Relaxed structures: Pnma NiGe(011) on Pnma NiSi(011)

1 cell of NiGe(011) on 1 of NiSi(011), with [100] along [100]; the film is strained by −3.4% and −3.9% in the plane and +4.8% along its normal. The learned potential PET-MAD placed the film on the substrate, for up to three pairs of terminations. DFT then relaxed up to 6 Å on each side of the interface, with the rest of the substrate held and the rest of the film rigid, and the same atoms of each slab alone.

The interface (16 Ge, 36 Ni and 20 Si atoms), relaxed in r2SCAN+rVV10:
72
Lattice="5.109 0 0 0 6.486 0 0 0 38.4" pbc="T T F"
Si 0.875 1.439 6.582
Si 1.681 4.678 6.574
Ni 2.554 0.145 7.305
Ni 5.108 3.39 7.304
Ni 0.07 5.998 7.545
Ni 2.486 2.756 7.551
Si 4.177 1.446 8.227
Si 3.487 4.692 8.224
Si 0.937 2.918 9.29
Si 1.618 6.159 9.289
Ni 2.607 1.607 10.023
Ni 5.057 4.851 10.023
Ni 0.027 1.036 10.35
Ni 2.529 4.28 10.353
Si 4.188 2.966 11.134
Si 3.477 6.21 11.132
Si 1.64 1.331 12.076
Si 0.914 4.574 12.076
Ni 5.068 0.033 12.852
Ni 2.595 3.276 12.852
Ni 0.041 2.69 13.202
Ni 2.513 5.933 13.202
Si 3.469 1.392 13.978
Si 4.195 4.635 13.978
Si 1.641 3.014 14.937
Si 0.914 6.257 14.937
Ni 5.072 1.71 15.718
Ni 2.591 4.953 15.718
Ni 2.514 1.125 16.054
Ni 0.04 4.368 16.054
Si 3.471 3.063 16.826
Si 4.193 6.306 16.826
Si 0.911 1.435 17.805
Si 1.644 4.678 17.805
Ni 2.606 0.134 18.547
Ni 5.058 3.376 18.547
Ni 2.54 2.789 18.889
Ni 0.015 6.032 18.889
Si 4.178 1.477 19.746
Si 3.486 4.72 19.746
Ge 0.94 3.17 20.685
Ge 1.616 6.413 20.685
Ni 2.631 1.852 21.495
Ni 5.033 5.095 21.495
Ni 0.031 1.288 21.847
Ni 2.525 4.531 21.848
Ge 4.136 3.195 22.8
Ge 3.528 6.438 22.8
Ge 1.6 1.687 23.692
Ge 0.956 4.93 23.692
Ni 5.071 0.355 24.614
Ni 2.594 3.598 24.614
Ni 0.038 3.038 24.933
Ni 2.518 6.281 24.933
Ge 3.52 1.703 25.878
Ge 4.145 4.946 25.877
Ge 0.992 0.173 26.768
Ge 1.564 3.415 26.768
Ni 5.067 2.054 27.71
Ni 2.598 5.297 27.71
Ni 2.489 1.555 28.019
Ni 0.069 4.799 28.018
Ge 4.095 0.182 28.942
Ge 3.57 3.426 28.941
Ge 0.961 1.877 29.907
Ge 1.595 5.118 29.906
Ni 2.629 0.564 30.779
Ni 5.035 3.808 30.778
Ni 2.545 3.185 31.012
Ni 0.013 6.428 31.011
Ge 4.254 1.893 31.912
Ge 3.412 5.138 31.915

The slab of Pnma NiSi(011) alone (20 Ni and 20 Si atoms), relaxed in r2SCAN+rVV10:
40
Lattice="5.109 0 0 0 6.486 0 0 0 25.92" pbc="T T F"
Si 0.875 1.439 6.52
Si 1.681 4.678 6.511
Ni 2.554 0.145 7.243
Ni 5.108 3.39 7.242
Ni 2.486 2.756 7.489
Ni 0.07 5.998 7.482
Si 4.177 1.446 8.165
Si 3.487 4.692 8.162
Si 0.937 2.918 9.227
Si 1.618 6.159 9.226
Ni 2.607 1.607 9.96
Ni 5.057 4.851 9.96
Ni 0.027 1.036 10.287
Ni 2.529 4.28 10.29
Si 4.188 2.966 11.072
Si 3.477 6.21 11.07
Si 1.64 1.331 12.013
Si 0.914 4.574 12.013
Ni 5.068 0.033 12.789
Ni 2.595 3.276 12.789
Ni 0.041 2.69 13.139
Ni 2.513 5.933 13.139
Si 3.469 1.392 13.916
Si 4.195 4.635 13.916
Si 1.634 2.998 14.882
Si 0.921 6.241 14.882
Ni 5.078 1.685 15.662
Ni 2.585 4.928 15.662
Ni 2.508 1.118 15.986
Ni 0.047 4.361 15.986
Si 3.502 3.045 16.752
Si 4.162 6.288 16.752
Si 0.926 1.282 17.797
Si 1.629 4.525 17.797
Ni 5.043 3.216 18.49
Ni 2.62 6.459 18.49
Ni 2.559 2.579 18.718
Ni 5.105 5.822 18.718
Si 4.233 1.279 19.512
Si 3.431 4.521 19.512

The strained slab of Pnma NiGe(011) alone (16 Ge and 16 Ni atoms), relaxed in r2SCAN+rVV10:
32
Lattice="5.109 0 0 0 6.486 0 0 0 25.6" pbc="T T F"
Ge 1.7 0.053 7.16
Ge 0.858 3.296 7.16
Ni 2.553 2.008 8.118
Ni 0.005 5.251 8.118
Ni 0.083 1.37 8.34
Ni 2.475 4.613 8.339
Ge 3.513 0.062 9.187
Ge 4.154 3.305 9.187
Ge 1.556 1.717 10.186
Ge 1.002 4.96 10.186
Ni 5.056 0.366 11.121
Ni 2.611 3.609 11.122
Ni 0.03 3.061 11.4
Ni 2.528 6.304 11.401
Ge 3.519 1.726 12.342
Ge 4.149 4.969 12.342
Ge 0.993 0.177 13.24
Ge 1.565 3.419 13.24
Ni 5.068 2.058 14.182
Ni 2.599 5.301 14.182
Ni 2.49 1.559 14.491
Ni 0.07 4.803 14.49
Ge 4.096 0.186 15.414
Ge 3.571 3.43 15.413
Ge 0.962 1.881 16.379
Ge 1.596 5.122 16.378
Ni 2.63 0.568 17.251
Ni 5.037 3.812 17.25
Ni 2.546 3.189 17.484
Ni 0.014 6.433 17.483
Ge 4.255 1.897 18.384
Ge 3.413 5.141 18.387
